Relaxed structures from a DFT study of these cases:
- solid Ga(py)Cl3; molecular crystal, 4 formula units per primitive cell
- gaseous Ga(py)Cl3; 4 formula units per primitive cell

They can include metastable forms, forms that only their symmetry keeps from distorting, and reference structures, such as a clean host or a free molecule. Many lattices were held, and may come from another functional.

The crystal (GaC5H5NCl3), relaxed in rev-vdW-DF2 with the lattice free:
{"group": "P2_1/c", "cell": {"a": 6.374, "b": 15.899, "c": 9.762, "beta": 115.88}, "sites": [["C", "4e", 0.0892, 0.6372, 0.1968], ["C", "4e", 0.1314, 0.5517, 0.1967], ["C", "4e", 0.3583, 0.5219, 0.2795], ["C", "4e", 0.464, 0.0787, 0.1396], ["C", "4e", 0.4827, 0.6635, 0.3574], ["Cl", "4e", 0.1569, 0.6293, 0.57], ["Cl", "4e", 0.1579, 0.1893, 0.7179], ["Cl", "4e", 0.4525, 0.6285, 0.9796], ["Ga", "4e", 0.1829, 0.6877, 0.7793], ["H", "4e", 0.0132, 0.0092, 0.3676], ["H", "4e", 0.0852, 0.1637, 0.3653], ["H", "4e", 0.2843, 0.058, 0.0737], ["H", "4e", 0.3855, 0.2104, 0.0794], ["H", "4e", 0.3963, 0.0451, 0.7811], ["N", "4e", 0.2628, 0.6917, 0.2765]]}

A free molecule (5 C, 3 Cl, 1 Ga, 5 H and 1 N atoms), relaxed in rev-vdW-DF2:
15
pbc="F F F"
H 1.941 1.701 2.122
H 2.381 -0.73 1.647
H 0.033 2.834 0.937
H 0.894 -1.924 0.008
H -1.354 1.489 -0.672
Cl -2.215 0.18 -2.99
Cl -0.218 -2.852 -2.386
Cl -3.026 -2.033 -0.201
C 1.315 1.149 1.419
C 1.563 -0.199 1.161
C 0.258 1.782 0.766
C 0.746 -0.873 0.261
C -0.52 1.05 -0.122
N -0.273 -0.252 -0.363
Ga -1.524 -1.32 -1.587

A free molecule (5 C, 3 Cl, 1 Ga, 5 H and 1 N atoms), relaxed in rev-vdW-DF2:
15
pbc="F F F"
H 1.707 2.392 1.59
H 2.635 1.308 -0.483
H -0.52 1.614 2.462
H 1.299 -0.51 -1.59
H -1.724 -0.218 1.227
Cl -2.369 -0.589 -2.717
Cl 0.215 -3.082 -2.067
Cl -2.592 -2.67 0.279
C 1.154 1.603 1.079
C 1.673 1.006 -0.07
C -0.081 1.176 1.566
C 0.943 0.004 -0.696
C -0.759 0.168 0.892
N -0.249 -0.401 -0.217
Ga -1.332 -1.801 -1.254
